Relaxed structures from a DFT study of Ni(acac)2 adsorbed on Al/Ni-terminated NiAl(110) precovered with 2.4 CH3 per nm²

They can include metastable forms and reference structures, such as a clean host or a free molecule. Learned potentials proposed many of the starting structures, and made any amorphous part.

A slab (Al56C14H26Ni57O4, net moment 1.2 μB), relaxed in rev-vdW-DF2 with the first 56 atoms held:
157
Lattice="14.112 0 0 -4.704 11.6418 0 0 0 25" pbc="T T F"
Ni 0 0 6
Ni 7.056 0 6
Al 4.704 0.832 6
Al 11.76 0.832 6
Ni 2.352 1.663 6
Ni 9.408 1.663 6
Al 0 2.495 6
Al 7.056 2.495 6
Ni 4.704 3.326 6
Ni 11.76 3.326 6
Al 2.352 4.158 6
Al 9.408 4.158 6
Ni 0 4.989 6
Ni 7.056 4.989 6
Al -2.352 5.821 6
Al 4.704 5.821 6
Ni 2.352 6.652 6
Ni 9.408 6.652 6
Al 0 7.484 6
Al 7.056 7.484 6
Ni -2.352 8.316 6
Ni 4.704 8.316 6
Al 2.352 9.147 6
Al 9.408 9.147 6
Ni 0 9.979 6
Ni 7.056 9.979 6
Al -2.352 10.81 6
Al 4.704 10.81 6
Ni 3.528 0 8.037
Ni 10.584 0 8.037
Al 1.176 0.832 8.037
Al 8.232 0.832 8.037
Ni 5.88 1.663 8.037
Ni 12.936 1.663 8.037
Al 3.528 2.495 8.037
Al 10.584 2.495 8.037
Ni 1.176 3.326 8.037
Ni 8.232 3.326 8.037
Al -1.176 4.158 8.037
Al 5.88 4.158 8.037
Ni 3.528 4.989 8.037
Ni 10.584 4.989 8.037
Al 1.176 5.821 8.037
Al 8.232 5.821 8.037
Ni -1.176 6.652 8.037
Ni 5.88 6.652 8.037
Al 3.528 7.484 8.037
Al 10.584 7.484 8.037
Ni 1.176 8.316 8.037
Ni 8.232 8.316 8.037
Al -1.176 9.147 8.037
Al 5.88 9.147 8.037
Ni -3.528 9.979 8.037
Ni 3.528 9.979 8.037
Al 1.176 10.81 8.037
Al 8.232 10.81 8.037
Al 11.761 0.845 10.043
Al 7.057 2.482 10.046
Ni 4.704 3.336 10.044
Ni -0.007 5.001 10.035
Ni 9.385 6.657 10.001
Al -0.017 7.489 10.046
Al 4.705 10.814 10.047
Al -2.363 10.851 10.043
Ni 7.06 0.013 10.06
Al 4.708 0.849 10.115
Ni 2.358 1.672 10.072
Ni 9.413 1.682 10.092
Al -0.003 2.514 10.051
Ni 11.743 3.33 10.077
Al 2.374 4.178 10.077
Al 9.391 4.154 10.098
Ni 7.05 4.987 10.051
Al 4.686 5.843 10.05
Al -2.343 5.85 10.062
Ni 2.343 6.684 10.075
Al 7.012 7.476 10.063
Ni 4.665 8.325 10.057
Ni -2.364 8.359 10.073
Al 2.309 9.162 10.07
Al 9.403 9.166 10.092
Ni -0.028 9.992 10.072
Ni 7.063 10.002 10.068
Ni 9.397 11.641 10.102
Ni 8.161 8.301 11.943
Ni 10.602 0.061 11.965
Ni 12.919 1.647 11.971
Ni 1.176 3.327 11.983
Ni 8.173 3.301 12.048
Al 5.874 4.174 12.035
Ni 10.603 5.037 11.951
Ni -3.475 10.028 12.029
Ni 3.505 9.996 11.97
Ni 5.912 1.709 12.078
Ni 3.579 5.052 12.081
Al 1.181 5.755 12.083
Al 8.233 5.835 12.139
Ni 5.837 6.65 12.068
Ni -1.176 6.659 12.053
Al 10.514 7.497 12.104
Ni 1.137 8.266 12.05
Al -1.173 9.14 12.084
Al 5.844 9.197 12.13
Al 1.176 10.823 12.129
Ni -1.204 11.631 12.054
Al 8.272 0.787 12.16
Al 1.136 0.898 12.17
Al 3.53 2.536 12.158
Al -1.157 4.166 12.159
Al 3.485 7.56 12.161
Al 10.616 2.551 12.372
Al 8.195 10.789 12.363
C 7.514 1.996 13.777
C 4.324 6.403 13.802
C -0.439 8.067 13.785
C -2.815 11.309 13.776
Ni 11.76 0.843 14.106
H 6.471 1.909 14.146
H 7.882 3.002 14.08
H 5.386 6.468 14.126
H -0.85 7.088 14.113
H 0.622 8.106 14.116
H -3.18 10.297 14.065
H -1.768 11.399 14.136
H 3.929 5.427 14.154
O 10.737 2.623 14.298
O 8.081 10.703 14.289
H 1.28 0.371 14.382
H 8.124 1.28 14.368
H 3.787 7.178 14.387
H -0.967 8.837 14.383
H 9.783 5.11 14.51
H 9.07 8.235 14.516
C 7.717 9.757 15.139
O 10.227 0.146 15.221
O 13.288 1.528 15.233
H 1.239 3.436 15.232
C 11.1 3.566 15.152
H 3.443 9.932 15.184
C 10.049 4.585 15.449
C 8.775 8.75 15.451
C 5.396 10.607 15.64
C -0.698 2.704 15.665
C 12.352 3.662 15.725
C 6.458 9.65 15.698
H 9.136 4.082 15.806
H 9.67 9.266 15.834
C 0.672 3.122 16.13
C 4.022 10.186 16.093
H 10.383 5.318 16.194
H 8.435 8.008 16.184
H -1.576 4.553 16.326
H 6.274 8.756 16.294
H 1.2 2.269 16.576
H 3.511 11.023 16.588
H 0.645 3.966 16.831
H 4.04 9.307 16.75

A slab (Al56C14H26Ni57O4, net moment 1.3 μB), relaxed in rev-vdW-DF2 with the first 56 atoms held:
157
Lattice="14.112 0 0 -4.704 11.6418 0 0 0 25" pbc="T T F"
Ni 0 0 6
Ni 7.056 0 6
Al 4.704 0.832 6
Al 11.76 0.832 6
Ni 2.352 1.663 6
Ni 9.408 1.663 6
Al 0 2.495 6
Al 7.056 2.495 6
Ni 4.704 3.326 6
Ni 11.76 3.326 6
Al 2.352 4.158 6
Al 9.408 4.158 6
Ni 0 4.989 6
Ni 7.056 4.989 6
Al -2.352 5.821 6
Al 4.704 5.821 6
Ni 2.352 6.652 6
Ni 9.408 6.652 6
Al 0 7.484 6
Al 7.056 7.484 6
Ni -2.352 8.316 6
Ni 4.704 8.316 6
Al 2.352 9.147 6
Al 9.408 9.147 6
Ni 0 9.979 6
Ni 7.056 9.979 6
Al -2.352 10.81 6
Al 4.704 10.81 6
Ni 3.528 0 8.037
Ni 10.584 0 8.037
Al 1.176 0.832 8.037
Al 8.232 0.832 8.037
Ni 5.88 1.663 8.037
Ni 12.936 1.663 8.037
Al 3.528 2.495 8.037
Al 10.584 2.495 8.037
Ni 1.176 3.326 8.037
Ni 8.232 3.326 8.037
Al -1.176 4.158 8.037
Al 5.88 4.158 8.037
Ni 3.528 4.989 8.037
Ni 10.584 4.989 8.037
Al 1.176 5.821 8.037
Al 8.232 5.821 8.037
Ni -1.176 6.652 8.037
Ni 5.88 6.652 8.037
Al 3.528 7.484 8.037
Al 10.584 7.484 8.037
Ni 1.176 8.316 8.037
Ni 8.232 8.316 8.037
Al -1.176 9.147 8.037
Al 5.88 9.147 8.037
Ni -3.528 9.979 8.037
Ni 3.528 9.979 8.037
Al 1.176 10.81 8.037
Al 8.232 10.81 8.037
Al 11.76 0.832 10.047
Al 7.067 2.469 10.04
Ni 0.013 4.995 10.047
Al 4.703 5.825 10.048
Ni 9.408 6.653 9.993
Al 0.001 7.48 10.048
Ni 4.691 8.31 10.047
Al -2.364 10.836 10.04
Ni 7.056 0.011 10.063
Al 4.704 0.832 10.106
Ni 2.352 1.652 10.062
Ni 9.417 1.675 10.101
Al 0 2.506 10.052
Ni 4.729 3.322 10.064
Ni 11.754 3.318 10.077
Al 9.41 4.148 10.092
Al 2.385 4.159 10.075
Ni 7.058 4.959 10.069
Al -2.324 5.843 10.06
Ni 2.352 6.653 10.068
Al 7.028 7.463 10.06
Ni -2.354 8.347 10.069
Al 2.319 9.146 10.075
Al 9.406 9.158 10.092
Ni -0.025 9.984 10.064
Ni 7.062 9.987 10.077
Al 4.704 10.799 10.052
Ni 9.399 11.63 10.102
Ni 10.639 5.024 11.947
Ni 8.177 8.281 11.947
Ni 10.598 0.036 11.972
Ni 12.922 1.627 11.972
Ni 1.19 3.304 11.982
Ni 8.174 3.297 12.03
Ni -3.47 10.007 12.03
Ni 3.514 10.001 11.982
Ni 5.912 1.705 12.052
Al 3.526 2.492 12.123
Al 5.871 4.183 12.079
Ni 3.575 5.058 12.071
Al 1.219 5.735 12.117
Al 8.279 5.823 12.103
Ni -1.139 6.64 12.058
Ni 5.844 6.665 12.058
Al 10.537 7.482 12.103
Al 3.485 7.57 12.117
Ni 1.129 8.247 12.071
Al -1.167 9.122 12.079
Al 1.178 10.813 12.123
Ni -1.208 11.6 12.052
Al 8.272 0.785 12.169
Al 1.136 0.878 12.168
Al -1.136 4.146 12.162
Al 5.84 9.159 12.163
Al 10.621 2.536 12.365
Al 8.195 10.769 12.365
C 7.505 2.014 13.773
C 5.122 5.263 13.784
C -0.419 8.041 13.784
C -2.801 11.292 13.773
Ni 11.76 0.832 14.105
H 6.458 1.925 14.135
H 7.875 3.021 14.068
H 4.071 5.213 14.142
H 5.538 6.239 14.116
H -0.835 7.065 14.116
H 0.632 8.091 14.142
H -3.171 10.283 14.067
H -1.755 11.38 14.135
O 10.73 2.612 14.29
O 8.086 10.695 14.29
H 1.296 0.36 14.375
H 8.11 1.303 14.375
H 5.669 4.488 14.36
H -0.966 8.816 14.36
H 9.75 5.084 14.516
H 9.067 8.222 14.519
O 10.243 0.145 15.244
O 13.279 1.52 15.241
C 11.08 3.548 15.156
C 7.739 9.759 15.159
H 1.222 3.435 15.284
H 3.481 9.88 15.298
C 10.022 4.56 15.454
C 8.798 8.749 15.456
C -0.719 2.692 15.686
C 12.326 3.644 15.743
C 6.495 9.665 15.75
C 5.427 10.616 15.692
H 9.115 4.048 15.813
H 9.707 9.262 15.812
C 0.644 3.112 16.171
H 10.351 5.294 16.2
H 8.472 8.017 16.206
C 4.066 10.197 16.183
H -1.613 4.53 16.356
H 6.324 8.78 16.365
H 1.169 2.258 16.619
H 3.546 11.051 16.639
H 0.604 3.951 16.878
H 4.107 9.355 16.887

A slab (Al56C14H26Ni57O4), relaxed in rev-vdW-DF2 with the first 56 atoms held:
157
Lattice="14.112 0 0 -4.704 11.6418 0 0 0 25" pbc="T T F"
Ni 0 0 6
Ni 7.056 0 6
Al 4.704 0.832 6
Al 11.76 0.832 6
Ni 2.352 1.663 6
Ni 9.408 1.663 6
Al 0 2.495 6
Al 7.056 2.495 6
Ni 4.704 3.326 6
Ni 11.76 3.326 6
Al 2.352 4.158 6
Al 9.408 4.158 6
Ni 0 4.989 6
Ni 7.056 4.989 6
Al -2.352 5.821 6
Al 4.704 5.821 6
Ni 2.352 6.652 6
Ni 9.408 6.652 6
Al 0 7.484 6
Al 7.056 7.484 6
Ni -2.352 8.316 6
Ni 4.704 8.316 6
Al 2.352 9.147 6
Al 9.408 9.147 6
Ni 0 9.979 6
Ni 7.056 9.979 6
Al -2.352 10.81 6
Al 4.704 10.81 6
Ni 3.528 0 8.037
Ni 10.584 0 8.037
Al 1.176 0.832 8.037
Al 8.232 0.832 8.037
Ni 5.88 1.663 8.037
Ni 12.936 1.663 8.037
Al 3.528 2.495 8.037
Al 10.584 2.495 8.037
Ni 1.176 3.326 8.037
Ni 8.232 3.326 8.037
Al -1.176 4.158 8.037
Al 5.88 4.158 8.037
Ni 3.528 4.989 8.037
Ni 10.584 4.989 8.037
Al 1.176 5.821 8.037
Al 8.232 5.821 8.037
Ni -1.176 6.652 8.037
Ni 5.88 6.652 8.037
Al 3.528 7.484 8.037
Al 10.584 7.484 8.037
Ni 1.176 8.316 8.037
Ni 8.232 8.316 8.037
Al -1.176 9.147 8.037
Al 5.88 9.147 8.037
Ni -3.528 9.979 8.037
Ni 3.528 9.979 8.037
Al 1.176 10.81 8.037
Al 8.232 10.81 8.037
Ni 7.057 0 10.045
Al 11.763 0.824 10.046
Ni 4.706 3.331 10.05
Ni 7.045 5.003 10.045
Al -2.35 5.819 10.047
Ni 2.362 6.64 10.043
Ni 4.7 8.311 10.05
Al -2.353 10.815 10.047
Al 4.709 0.819 10.088
Ni 9.423 1.647 10.058
Ni 2.365 1.674 10.073
Al 0.003 2.504 10.12
Al 7.066 2.494 10.05
Ni 11.782 3.306 10.057
Al 2.365 4.161 10.057
Al 9.416 4.159 10.057
Ni 0.018 4.966 10.057
Al 4.705 5.822 10.128
Ni 9.396 6.675 10.058
Al -0.006 7.48 10.056
Al 7.044 7.48 10.056
Ni -2.374 8.33 10.057
Al 2.342 9.147 10.051
Al 9.408 9.136 10.12
Ni -0.013 9.994 10.054
Ni 7.045 9.965 10.072
Al 4.701 10.823 10.089
Ni -4.702 11.64 10.06
Ni 5.918 1.677 11.992
Ni 8.218 3.293 11.992
Ni 10.63 5.018 11.994
Ni -1.218 6.623 11.994
Ni 1.189 8.346 11.991
Ni 3.491 9.965 11.993
Ni 10.606 0.036 12.055
Al 1.154 0.881 12.068
Ni 12.868 1.629 12.064
Al 3.603 2.473 12.113
Al 10.537 2.574 12.118
Ni 1.25 3.387 12.076
Ni 3.486 4.986 12.078
Al 8.292 5.734 12.104
Al 1.12 5.905 12.117
Ni 5.931 6.656 12.086
Ni 8.165 8.248 12.076
Al -1.129 9.07 12.106
Al 5.805 9.172 12.114
Ni -3.46 10.007 12.068
Al 8.258 10.754 12.066
Ni -1.192 11.607 12.055
Al 8.232 0.812 12.202
Al -1.161 4.144 12.189
Al 5.91 4.16 12.16
Al 3.497 7.481 12.159
Al 10.573 7.497 12.207
Al 1.178 10.828 12.2
C 12.187 0.243 13.708
C 6.67 8.041 13.731
C -2.759 11.424 13.714
C 2.714 3.548 13.775
H 11.132 0.193 14.064
H 12.581 1.224 14.066
H 1.652 3.515 14.111
H 3.131 4.514 14.134
H 6.26 7.069 14.093
H 7.717 8.086 14.108
H -3.15 10.447 14.081
H -1.697 11.469 14.055
H 1.416 0.526 14.343
H 6.137 8.805 14.334
H 8.029 11.122 14.304
H 3.238 2.764 14.359
H 9.769 4.876 15.223
H -0.52 7.788 15.286
H 8.116 5.532 15.459
H -2.412 6.305 15.503
H -0.727 9.555 15.522
C 11.059 7.138 15.788
C 9.139 5.51 15.861
C -0.979 8.561 15.917
H 4.801 10.561 15.897
H 0.005 2.42 15.954
C 9.69 6.905 15.968
C -2.471 8.394 16
O 8.824 7.812 16.255
O -3.122 9.462 16.297
Ni 9.163 9.609 16.454
O 7.332 9.758 16.614
O 9.499 11.413 16.643
C 13.333 0.677 16.913
H 9.088 5.062 16.868
H -0.549 8.49 16.93
C 5.184 10.66 16.928
C 6.679 10.829 16.889
C -0.226 2.076 16.978
C 11.963 0.447 17.085
H 11.315 1.291 17.311
H -0.939 2.779 17.425
H 4.688 11.518 17.397
H 0.715 2.084 17.545
H 4.925 9.736 17.462
